Relaxed structures: amorphous SiO2/HfO2 with an oxide layer of 50% Be and 50% Ta

Each slab has the added oxide between SiO2 below and HfO2 above. Learned potentials melted, quenched and relaxed it. DFT then relaxed only its middle, for up to 12 steps.

A slab (Be4Hf24O110Si24Ta4), relaxed in r2SCAN:
166
Lattice="10.5 0 0 0 10.5 0 0 0 29" pbc="T T F"
O 6.931 1.698 5.319
O 6.355 4.455 5.548
O 7.755 9.486 5.543
O 8.863 3.273 5.668
O 6.727 7.056 5.818
O 9.401 7.14 5.906
Si 7.271 3.165 5.963
Si 6.895 0.259 6.12
O 5.298 10.439 6.123
O 0.881 2.665 6.156
O 4.234 6.1 6.233
Si 8.002 7.991 6.205
Si 5.842 5.8 6.364
O 1.516 6.285 6.372
O 3.029 1.208 6.741
Si 10.006 3.238 6.805
O 3.01 3.944 6.763
Si 10.464 6.344 6.912
Si 2.876 5.554 6.957
Si 2.219 2.569 7.075
Si 4.367 0.51 7.326
O 10.113 4.796 7.251
O 7.133 3.147 7.576
O 7.339 0.576 7.679
O 8.03 8.326 7.789
O 6.109 5.636 7.951
O 9.803 2.257 8.123
O 5.075 1.674 8.229
O 10.271 7.116 8.336
O 4.183 9.731 8.288
Si 6.678 1.872 8.446
O 2.779 5.827 8.556
O 1.797 2.549 8.655
Si 8.895 7.682 8.994
Si 0.371 2.235 9.373
Si 6.422 6.131 9.479
Si 3.269 9.295 9.606
O 8.01 6.511 9.68
O 1.747 9.831 9.655
O 10.313 0.839 9.912
O 7.133 1.861 10.002
O 5.669 7.499 9.958
O 3.062 7.763 9.979
O 9.607 8.792 9.988
Si 2.566 6.259 10.059
O 5.97 4.923 10.443
O 6.861 9.781 10.379
Si 0.263 9.878 10.361
O 1.019 6.217 10.576
O 0.55 3.183 10.684
O 4.265 9.709 10.833
Si 5.683 8.809 10.914
O 3.442 5.329 11.034
O 4.397 2.809 11.081
Si 7.11 0.696 11.153
Si 4.705 4.341 11.312
O 8.446 0.571 12.014
O 0.375 10.034 11.981
Si 0.619 6.264 12.135
O 5.899 0.896 12.226
Be 4.67 1.855 12.206
Si 0.721 3.261 12.305
O 5.781 8.597 12.497
O 9.774 7.105 12.557
O 0.236 4.778 12.651
Si 9.849 0.536 12.804
O 1.883 6.999 12.813
O 10.304 2.088 12.905
O 5.078 4.423 12.907
O 2.117 3.134 13.125
O 6.954 6.139 13.347
O 3.892 1.347 13.48
Hf 4.731 9.952 13.555
Si 5.504 5.593 13.925
O 4.316 6.695 13.9
Ta 8.634 6.619 13.989
Si 2.797 7.17 14.133
O 9.777 10.476 14.28
O 2.992 8.805 14.36
Ta 2.642 2.276 14.82
O 9.507 5.419 15.043
O 8.368 8.004 15.142
O 5.637 10.018 15.142
O 2.079 0.623 15.268
O 2.034 6.308 15.264
Be 1.95 9.596 15.269
O 5.79 5.131 15.4
O 1.191 3.196 15.75
O 0.863 8.869 16.033
Hf 9.305 9.571 15.952
O 4.035 2.785 16.103
Hf 0.731 5.176 16.201
Be 6.442 10.161 16.412
O 7.849 0.181 16.504
Be 6.162 5.481 16.769
O 0.011 6.487 17.591
O 6.837 4.4 17.686
O 2.051 4.485 17.684
O 5.845 6.685 17.701
O 5.783 9.623 17.708
O 9.672 4.091 17.782
O 2.879 9.456 17.844
O 9.753 9.218 17.923
O 6.243 1.933 17.974
Ta 4.448 2.68 18
O 2.812 6.982 18.011
Hf 1.105 8.277 18.019
O 9.642 1.668 18.066
O 2.709 1.786 18.065
Hf 0.89 2.848 18.335
Hf 4.472 8.183 18.337
Ta 8.065 2.945 18.376
O 4.417 4.278 18.967
Hf 9.616 0.042 19.444
Hf 6.264 0.155 19.424
Hf 2.62 5.539 19.366
Hf 6.379 5.634 19.397
Hf 9.802 5.596 19.377
Hf 2.734 0.202 19.467
O 1.02 9.573 19.626
O 4.487 1.596 19.762
O 7.907 1.641 19.844
O 8.094 4.157 19.794
O 0.878 4.263 19.797
O 8.029 6.69 19.785
O 7.884 9.64 19.751
O 1.001 1.56 19.903
O 4.562 6.733 19.907
O 0.963 6.853 19.874
O 4.498 9.506 19.875
O 2.736 0.428 21.547
O 6.239 0.429 21.547
O 9.735 0.422 21.544
O 2.731 5.677 21.545
O 6.237 5.679 21.542
O 9.74 5.672 21.543
O 9.736 2.948 21.739
O 2.737 2.953 21.736
O 6.236 2.955 21.733
O 2.737 8.203 21.736
O 6.236 8.205 21.734
O 9.738 8.2 21.736
Hf 0.987 1.835 22.028
Hf 4.486 1.838 22.028
Hf 7.985 1.835 22.029
Hf 0.986 7.083 22.029
Hf 4.485 7.089 22.026
Hf 7.986 7.087 22.024
Hf 2.736 4.421 23.127
Hf 6.237 4.422 23.124
Hf 9.737 4.42 23.127
Hf 2.737 9.67 23.129
Hf 6.237 9.671 23.127
Hf 9.736 9.669 23.127
O 0.984 0.46 23.499
O 4.487 0.463 23.499
O 7.987 0.462 23.503
O 0.984 5.711 23.504
O 4.485 5.713 23.495
O 7.986 5.714 23.495
O 0.988 3.27 23.554
O 4.487 3.272 23.553
O 7.983 3.272 23.554
O 0.987 8.519 23.555
O 4.488 8.521 23.555
O 7.985 8.521 23.55

A slab (Be4Hf24O110Si24Ta4), relaxed in r2SCAN:
166
Lattice="10.5 0 0 0 10.5 0 0 0 29" pbc="T T F"
O 0.493 5.216 5.311
O 2.573 7.153 5.499
O 10.473 7.84 5.754
O 10.097 2.412 5.914
Si 1.056 6.641 5.936
O 5.292 7.533 6.018
O 3.752 9.564 6.051
O 7.954 8.522 6.164
Si 0.107 3.94 6.303
O 7.368 5.939 6.378
Si 3.743 7.962 6.351
O 5.491 1.182 6.517
Si 6.806 7.455 6.634
O 10.063 10.273 6.641
Si 9.496 8.738 6.706
O 2.925 1.389 6.79
Si 4.159 0.345 6.943
Si 9.605 1.288 7.023
O 1.523 3.655 7.007
O 8.011 1.134 7.051
O 6.892 3.44 7.171
O 9.396 4.462 7.24
Si 6.64 1.864 7.448
Si 7.82 4.749 7.404
O 1.114 6.364 7.528
Si 2.595 2.684 7.68
O 3.295 7.754 7.915
O 3.906 3.559 7.999
O 6.683 7.696 8.246
O 9.544 8.254 8.267
O 10.08 1.79 8.517
O 5.128 5.672 8.467
O 4.412 10.347 8.479
Si 2.109 6.927 8.66
O 7.615 5.301 8.922
O 6.284 1.548 9.014
O 2.072 2.208 9.117
Si 4.027 4.717 9.12
Si 6.416 6.373 9.13
O 2.697 5.606 9.357
O 0.691 10.219 9.428
Si 0.027 8.741 9.5
Si 0.736 1.35 9.564
Si 5.436 0.337 9.67
O 1.318 7.796 9.717
O 6.647 9.926 10.336
O 4.183 4.081 10.612
O 6.183 6.84 10.665
O 9.627 8.452 10.779
O 4.457 0.672 10.911
O 0.401 1.715 11.092
O 8.534 0.757 11.7
Si 7.354 10.162 11.806
O 3.934 6.346 11.88
Si 5.253 7.27 11.941
O 9.151 3.376 12.017
Si 3.613 4.781 11.967
O 4.68 8.772 11.96
Si 9.668 1.838 12.146
O 8.954 6.15 12.058
Si 9.113 7.759 12.118
Si 4.65 10.373 12.326
O 7.844 8.725 12.44
O 2.057 4.82 12.487
O 6.191 0.202 12.813
Si 9.024 4.731 12.918
O 4.357 3.985 13.171
O 5.978 6.88 13.331
O 10.266 8.045 13.259
O 3.546 0.321 13.352
O 10.16 1.446 13.651
O 10.387 4.753 13.836
O 7.783 4.642 13.87
Si 1.444 5.002 13.98
Be 3.274 0.419 14.807
O 1.613 6.427 14.876
Ta 0.366 7.973 14.995
O 1.492 9.446 14.964
O 6.126 3.14 15.1
Ta 4.289 3.847 15.052
O 2.267 4.08 15.052
Be 7.463 4.108 15.244
Hf 5.878 6.929 15.25
Hf 0.286 0.653 15.328
O 4.101 8.002 15.447
O 2.167 1.279 15.503
O 9.427 6.784 15.573
O 6.66 8.747 15.687
O 4.531 0.239 15.797
O 9.665 9.43 15.82
O 4.328 5.498 15.863
O 7.038 5.558 16.153
O 8.012 1.089 16.445
O 8.675 3.76 16.35
Hf 6.011 1.671 16.513
O 4.015 2.642 16.462
Ta 4.773 9.073 16.765
Ta 8.787 5.652 16.944
O 0.057 1.865 16.955
Hf 8.061 9.478 17.045
Be 8.991 2.304 17.076
Hf 2.28 5.664 17.091
O 0.205 5.39 17.446
Hf 2.317 1.846 17.477
O 5.739 7.506 17.544
O 1.333 7.609 17.552
O 6.157 10.363 17.709
O 6.288 3.128 17.759
O 1.947 3.785 17.939
O 1.393 10.398 17.861
O 8.806 7.489 17.959
Be 2.002 8.972 18.157
O 3.615 9.017 18.29
O 3.455 6.143 18.536
O 3.749 1.232 18.679
O 8.943 2.546 18.773
O 8.805 10.076 18.756
O 8.779 5.059 18.906
Hf 0.122 3.799 19.038
Hf 10.424 7.12 19.135
Hf 10.494 0.25 19.312
Hf 7.228 3.588 19.336
Hf 5.069 6.963 19.336
Hf 5.174 0.226 19.49
O 0.955 2.006 19.74
O 6.222 5.397 19.817
O 0.816 8.862 19.79
O 6.369 1.784 19.938
O 0.837 5.493 19.894
O 5.871 8.828 19.917
O 10.147 0.148 21.499
O 4.897 0.151 21.503
O 10.149 3.65 21.495
O 4.897 3.655 21.506
O 10.146 7.149 21.496
O 4.896 7.151 21.506
O 2.177 0.148 21.703
O 7.427 0.147 21.69
O 2.178 3.646 21.7
O 7.427 3.648 21.691
O 2.177 7.149 21.701
O 7.424 7.146 21.698
Hf 1.064 1.897 21.985
Hf 6.312 1.897 21.981
Hf 1.065 5.398 21.981
Hf 6.31 5.395 21.989
Hf 1.063 8.897 21.984
Hf 6.312 8.898 21.983
Hf 3.651 0.148 23.091
Hf 8.898 0.145 23.082
Hf 3.65 3.647 23.092
Hf 8.9 3.645 23.081
Hf 3.65 7.148 23.093
Hf 8.901 7.144 23.082
O 2.504 1.898 23.517
O 4.947 1.901 23.458
O 7.754 1.895 23.505
O 10.195 1.9 23.456
O 2.504 5.398 23.512
O 4.947 5.398 23.468
O 7.754 5.393 23.51
O 10.196 5.395 23.453
O 2.506 8.898 23.516
O 4.949 8.9 23.462
O 7.755 8.899 23.505
O 10.196 8.894 23.456

A slab (Be4Hf24O110Si24Ta4), relaxed in r2SCAN:
166
Lattice="10.5 0 0 0 10.5 0 0 0 29" pbc="T T F"
O 1.396 0.926 5.4
O 4.021 1.155 5.442
O 2.792 8.955 5.447
O 6.609 2.054 5.596
O 0.823 3.657 5.706
O 9.337 1.757 5.848
Si 2.76 0.124 5.86
O 4.261 6.503 5.897
O 4.731 3.863 5.97
Si 0.438 2.083 6.09
Si 5.057 2.26 6.128
O 1.676 6.366 6.295
Si 2.963 7.455 6.278
O 9.622 5.495 6.507
Si 7.914 2.068 6.601
Si 0.707 5.04 6.644
Si 5.08 5.308 6.695
O 6.716 5.609 6.708
O 8.079 3.522 7.305
Si 8.201 5.135 7.277
O 2.84 0.066 7.48
O 0.707 1.94 7.672
O 5.08 1.998 7.741
O 7.493 1.018 7.791
O 3.342 8.028 7.755
O 5.368 9.921 8.054
O 1.086 4.467 8.156
O 4.499 5.243 8.225
Si 3.788 9.513 8.248
Si 6.01 0.874 8.47
O 8.447 5.785 8.734
Si 0.792 3.009 8.875
O 8.892 8.44 9.29
O 0.797 9.414 9.556
Si 4.332 5.13 9.82
Si 9.006 6.859 9.774
O 3.381 9.533 9.859
O 1.909 2.642 10.025
O 10.193 3.304 10.003
O 2.834 5.743 9.989
O 0.081 6.507 9.963
O 6.064 0.914 10.089
Si 9.79 9.448 10.18
O 4.373 3.631 10.33
O 9.323 0.478 10.53
O 5.519 5.937 10.604
Si 2.002 9.134 10.629
Si 1.475 6.167 10.73
Be 3.245 2.846 10.829
O 8.025 6.778 11.042
Si 0.81 3.275 11.35
O 1.959 7.637 11.298
Si 6.129 0.974 11.718
O 1.098 4.866 11.672
Si 6.643 6.291 11.71
O 9.897 8.722 11.656
O 1.585 10.076 11.916
Si 9.16 1.288 11.98
O 7.576 1.638 12.122
O 4.804 1.769 12.21
O 2.446 2.709 12.232
O 10.225 2.492 12.273
O 6.028 10.046 12.498
O 6 7.474 12.615
O 7.153 5.072 12.665
Si 0.232 9.609 12.733
O 9.684 0.268 13.144
Si 3.533 1.974 13.241
Si 5.945 8.794 13.522
O 3.054 0.624 13.899
O 0.596 8.813 14.069
Si 7.562 4.971 14.23
O 3.996 2.952 14.419
O 4.484 8.796 14.404
O 9.064 4.619 14.742
O 7.086 8.862 14.665
Be 3.388 9.955 14.678
O 6.588 3.762 14.754
O 4.01 5.985 14.858
O 7.139 6.374 14.907
O 1.553 4.291 15.427
O 8.233 1.583 15.645
Hf 3.497 4.287 15.725
Ta 3.535 7.516 15.793
O 1.73 7.025 15.95
O 9.748 7.07 15.897
Ta 0.467 8.686 15.95
O 2.591 9.362 15.908
Ta 6.615 2.532 16.147
Ta 7.846 7.726 16.075
Hf 10.427 4.937 16.173
O 5.648 0.919 16.275
O 9.127 9.35 16.433
O 0.617 0.211 16.508
O 5.035 3.428 17.026
Hf 9.313 0.988 17.08
O 10.162 3.026 17.211
O 7.767 6.165 17.34
O 4.307 7.106 17.397
O 6.827 8.661 17.438
O 7.53 3.061 17.739
O 3.123 4.697 17.724
O 0.841 8.569 17.881
Hf 2.068 10.424 18.03
Hf 5.329 0.31 18.149
O 3.472 1.462 18.11
O 0.516 5.308 18.232
O 3.894 9.422 18.173
O 7.596 0.476 18.42
Be 2.075 5.337 18.695
O 0.887 1.278 18.92
Hf 4.116 3.294 18.858
Hf 0.22 3.35 19.099
Hf 7.494 5.729 19.192
Hf 7.621 8.928 19.245
Hf 4.201 7.799 19.324
O 2.379 6.763 19.418
O 5.53 1.799 19.47
O 6.101 7.137 19.538
O 8.946 7.292 19.492
Hf 7.435 2.408 19.62
Hf 0.545 7.717 19.605
O 5.948 4.265 19.741
O 9.346 1.89 19.82
O 2.168 3.95 19.785
O 8.945 4.315 19.809
O 1.986 9.363 19.888
O 5.754 9.555 19.85
O 9.525 9.732 19.85
Be 10.345 0.684 19.973
O 0.46 0.574 21.462
O 3.97 0.574 21.464
O 7.46 0.574 21.465
O 0.464 5.825 21.462
O 3.968 5.822 21.463
O 7.462 5.824 21.463
O 0.464 3.294 21.651
O 3.966 3.293 21.653
O 7.468 3.294 21.655
O 0.46 8.545 21.665
O 3.964 8.544 21.662
O 7.458 8.543 21.664
Hf 2.216 4.408 21.94
Hf 5.717 4.41 21.94
Hf 9.216 4.408 21.941
Hf 2.212 9.656 21.946
Hf 9.209 9.657 21.948
Hf 5.712 9.661 21.951
Hf 0.462 1.821 23.045
Hf 3.964 1.822 23.047
Hf 7.464 1.823 23.049
Hf 0.461 7.067 23.051
Hf 3.962 7.069 23.051
Hf 7.459 7.068 23.052
O 2.212 0.522 23.418
O 5.713 0.526 23.428
O 9.21 0.522 23.421
O 2.212 5.769 23.418
O 5.713 5.771 23.422
O 9.213 5.771 23.42
O 2.213 2.964 23.465
O 5.715 2.968 23.466
O 9.217 2.966 23.471
O 2.212 8.211 23.474
O 5.709 8.215 23.48
O 9.208 8.212 23.476

A slab (Be4Hf24O110Si24Ta4), relaxed in r2SCAN:
166
Lattice="10.5 0 0 0 10.5 0 0 0 29" pbc="T T F"
O 1.267 0.123 5.478
O 2.345 2.781 5.65
O 0.49 7.967 5.582
O 6.557 0.323 5.672
O 9.202 10.196 5.719
O 3.813 0.568 5.79
O 9.549 5.747 5.971
Si 0.176 9.542 6.05
Si 2.338 1.19 6.107
O 1.743 5.409 6.135
O 5.148 8.707 6.079
O 7.135 4.186 6.296
Si 5.132 10.328 6.335
O 4.388 4.452 6.363
Si 0.481 6.482 6.368
O 7.004 6.656 6.391
Si 2.765 4.144 6.505
Si 7.849 10.387 6.603
Si 8.097 5.47 6.671
Si 6.256 7.944 7.01
Si 5.749 4.013 7.186
O 7.51 8.94 7.274
O 1.971 1.234 7.691
O 5.652 2.505 7.74
O 0.181 9.492 7.664
O 7.8 0.941 7.865
O 0.517 6.892 7.942
O 5.297 0.058 7.961
O 2.685 3.723 8.075
O 8.501 5.274 8.247
O 5.387 7.601 8.341
Si 6.307 1.23 8.512
O 5.978 4.854 8.577
Si 0.326 8.301 8.732
Si 2.272 2.344 8.82
Si 7.285 5.376 9.393
O 0.89 2.304 9.678
O 9.534 8.246 9.68
O 1.689 8.391 9.681
O 3.489 2.078 9.874
Si 5.417 7.607 9.936
O 6.263 1.117 10.113
O 6.761 6.711 10.201
O 3.97 7.03 10.387
O 7.796 4.464 10.582
O 5.512 9.068 10.632
O 10.407 10.471 10.65
Si 10.479 1.571 10.791
O 9.023 2.254 10.798
Si 2.462 7.472 10.785
O 1.552 6.166 11.017
Si 9.387 9.224 10.967
O 7.927 9.852 11.02
Si 6.409 10.326 11.106
Si 3.593 2.6 11.421
Si 8.835 3.704 11.511
O 2.509 3.808 11.535
O 10.275 4.426 11.649
Si 1.325 4.848 11.909
O 5.051 2.932 11.997
O 2.623 8.223 12.235
O 0.539 1.922 12.283
O 9.649 8.411 12.307
O 3.097 1.357 12.366
O 6.14 0.273 12.644
O 8.037 3.489 12.918
Si 1.7 1.232 13.135
O 1.277 10.201 13.312
Hf 6.326 2.514 13.467
O 1.497 5.185 13.477
Si 1.976 8.791 13.572
O 8.357 6.014 13.769
Be 7.125 10.281 13.842
Hf 9.178 7.652 14.086
O 7.718 1.164 14.205
Be 7.847 4.64 14.164
O 6.183 4.477 14.28
O 0.802 7.914 14.268
O 1.803 1.833 14.627
O 7.812 9.05 14.597
O 3.527 4.059 14.778
Si 2.075 4.789 14.931
O 2.922 8.934 14.908
O 5.583 9.836 15.43
O 8.446 3.914 15.541
O 5.973 2.424 15.635
O 0.853 4.181 15.799
O 2.447 6.149 15.776
Ta 5.128 4.245 15.884
O 9.962 6.808 15.932
O 9.949 1.249 15.951
Be 7.008 9.257 16.01
Hf 8.015 1.765 16.101
Ta 1.243 1.137 16.3
Hf 1.285 7.742 16.278
Ta 4.085 9.598 16.41
O 5.031 6.04 16.499
O 3.259 0.725 16.593
Hf 9.713 4.903 16.687
O 7.459 0.052 17.047
O 1.056 9.765 17.03
O 6.781 8.146 17.114
O 3.576 3.917 17.292
O 3.186 8.021 17.264
O 1.416 2.346 17.681
O 6.212 4.34 17.684
O 8.396 2.664 17.906
Hf 3.232 5.874 17.864
O 1.176 6.484 17.994
O 8.632 6.108 18.081
Hf 6.567 6.528 18.167
O 4.81 9.564 18.322
O 10.425 4.368 18.692
O 4.771 2.169 18.847
Ta 3.014 2.706 18.823
Be 3.816 8.293 18.819
Hf 6.768 9.728 18.823
O 4.631 6.848 18.934
Hf 6.615 2.911 19.073
Hf 0.948 9.808 19.217
O 10.209 0.871 19.276
O 10.128 8.34 19.283
Hf 10.167 6.417 19.388
Hf 9.675 2.716 19.458
O 2.393 1.04 19.637
O 7.387 1.053 19.648
O 2.71 4.448 19.562
O 7.296 7.989 19.602
O 2.483 8.413 19.645
O 7.872 4.273 19.785
O 0.997 2.788 21.27
O 6.243 2.794 21.275
O 0.988 6.292 21.273
O 6.24 6.288 21.26
O 0.99 9.782 21.275
O 6.243 9.783 21.268
O 3.521 2.786 21.469
O 8.77 2.79 21.463
O 3.514 6.287 21.462
O 8.768 6.29 21.472
O 3.518 9.786 21.463
O 8.769 9.791 21.476
Hf 2.406 1.036 21.755
Hf 7.656 1.04 21.759
Hf 2.404 4.537 21.753
Hf 7.653 4.54 21.753
Hf 2.4 8.037 21.757
Hf 7.655 8.039 21.754
Hf 4.991 6.287 22.845
Hf 4.989 2.787 22.858
Hf 10.24 2.79 22.852
Hf 10.238 6.289 22.861
Hf 4.989 9.784 22.851
Hf 10.241 9.788 22.862
O 1.034 1.039 23.225
O 6.282 1.037 23.226
O 1.033 4.54 23.225
O 6.283 4.544 23.226
O 1.032 8.039 23.235
O 6.282 8.034 23.221
O 3.843 1.035 23.282
O 9.094 1.046 23.287
O 3.842 4.538 23.279
O 9.092 4.538 23.282
O 3.842 8.037 23.278
O 9.091 8.04 23.287

A slab (Be4Hf24O110Si24Ta4), relaxed in r2SCAN:
166
Lattice="10.5 0 0 0 10.5 0 0 0 29" pbc="T T F"
O 7.506 3.908 5.228
O 5.923 6.235 5.418
O 10.264 2.8 5.505
Si 8.931 3.667 6.014
Si 6.281 4.722 5.989
O 3.517 6.931 6.047
O 1.143 0.468 6.136
O 2.437 2.69 6.142
O 4.933 3.802 6.061
O 5.306 8.948 6.06
O 9.44 5.187 6.324
Si 5.055 7.336 6.283
O 4.754 1.205 6.353
Si 0.943 2.064 6.421
O 1.452 8.335 6.542
Si 3.985 2.627 6.69
O 1.377 5.684 6.867
Si 2.263 7.018 7.05
Si 4.836 10.209 7.018
Si 1.723 9.815 7.12
O 8.547 2.899 7.397
O 3.308 9.922 7.446
O 6.855 5.044 7.478
Si 10.419 5.594 7.545
O 5.298 7.05 7.871
O 0.447 2.175 7.99
O 3.798 2.827 8.295
O 10.167 6.987 8.322
O 5.816 10.239 8.324
Si 6.586 6.3 8.463
O 7.691 7.498 8.528
O 1.031 9.946 8.542
Si 9.658 3 8.575
O 2.628 7.058 8.63
O 10.247 4.505 8.728
Si 9.044 7.55 9.361
O 9.403 9.066 9.69
Si 5.417 0.055 9.88
Si 3.793 2.734 9.864
O 9.321 2.385 10.038
O 6.553 5.665 9.967
Si 0.424 9.528 9.952
O 4.681 1.459 10.213
Si 2.315 7.074 10.218
O 4.396 9.38 10.261
O 2.237 2.839 10.416
O 4.175 4.168 10.59
O 1.761 5.583 10.601
O 1.273 8.279 10.571
O 8.728 6.805 10.772
O 6.691 0.051 10.883
O 0.239 0.266 10.962
Si 2.61 4.311 11.11
Si 7.181 6.503 11.233
O 3.607 7.176 11.183
Si 9.818 1.541 11.347
O 6.206 7.783 11.343
Si 4.683 8.353 11.486
O 8.5 1.237 12.249
Si 7.054 0.512 12.396
O 0.338 2.303 12.367
O 2.505 4.121 12.703
O 7.287 5.858 12.711
O 4.544 9.119 12.863
O 5.85 1.479 13.001
O 7.185 9.794 13.476
O 3.153 1.498 13.733
Ta 1.604 2.758 13.663
Be 5.618 9.038 13.95
Si 4.712 1.293 14.158
Si 6.592 6.147 14.164
O 0.342 4.189 14.259
O 5.605 4.888 14.416
O 6.061 7.609 14.415
Be 8.037 9.381 14.711
O 9.18 8.134 14.945
O 5.143 10.425 14.99
O 9.271 0.03 15.179
O 0.755 1.674 15.203
O 2.504 3.655 15.34
O 4.959 2.369 15.426
O 7.606 5.813 15.507
Si 10.161 9.25 15.633
O 1.283 9.548 15.577
O 7.547 2.202 15.737
O 1.16 6.578 15.849
Be 1.672 0.607 15.869
Hf 6.404 3.942 15.946
Ta 0.95 4.733 15.919
O 7.22 9.216 16.166
Hf 9.481 1.726 16.387
Hf 6.396 0.595 16.544
O 9.95 3.754 16.788
Hf 8.109 7.484 16.78
O 3.883 8.075 16.797
O 2.639 1.081 16.975
Hf 3.518 2.924 17.019
Hf 1.943 8.021 17.007
O 10.044 8.776 17.203
O 4.959 4.335 17.342
O 2.099 4.493 17.491
Be 8.888 4.654 17.476
O 8.197 0.701 17.672
O 7.472 4.22 17.704
O 5.228 1.673 17.84
O 9.347 6.085 17.752
O 0.153 0.937 17.86
O 6.285 6.814 17.909
Ta 5.084 8.222 18.225
O 5.81 9.931 18.293
O 2.165 9.412 18.524
O 2.067 6.787 18.651
O 8.261 8.278 18.843
Hf 1.955 0.902 19.015
O 2.695 2.784 19.05
Hf 9.282 10.086 19.039
Hf 6.033 4.798 19.133
Hf 2.23 4.775 19.453
Ta 5.758 1.125 19.685
O 6.14 2.946 19.743
Hf 9.287 6.713 19.718
O 4.177 8.041 19.783
O 4.083 5.178 20.04
O 0.118 8.229 19.982
O 7.467 0.271 20.136
O 3.983 0.475 20.109
O 7.603 5.571 20.132
Hf 2.081 8.172 20.124
O 0.453 0.242 20.188
O 0.418 5.34 20.157
O 2.223 1.529 21.82
O 5.723 1.533 21.82
O 9.224 1.528 21.821
O 2.222 6.776 21.804
O 5.719 6.78 21.803
O 9.226 6.777 21.807
O 2.223 4.247 22.004
O 9.227 4.247 22.002
O 5.724 4.251 22.007
O 2.222 9.502 22.011
O 5.724 9.505 22.014
O 9.222 9.501 22.011
Hf 0.473 0.115 22.303
Hf 3.973 0.115 22.302
Hf 7.474 0.117 22.304
Hf 0.475 5.363 22.286
Hf 3.973 5.363 22.285
Hf 7.476 5.363 22.283
Hf 2.223 2.779 23.402
Hf 5.725 2.781 23.402
Hf 9.225 2.781 23.401
Hf 2.222 8.022 23.393
Hf 5.722 8.023 23.393
Hf 9.223 8.025 23.394
O 0.476 1.482 23.779
O 3.974 1.481 23.777
O 7.474 1.483 23.779
O 0.473 3.925 23.82
O 3.972 3.924 23.818
O 7.476 3.926 23.817
O 0.476 6.727 23.762
O 3.971 6.726 23.761
O 7.471 6.728 23.757
O 0.471 9.169 23.824
O 3.971 9.167 23.822
O 7.473 9.169 23.826
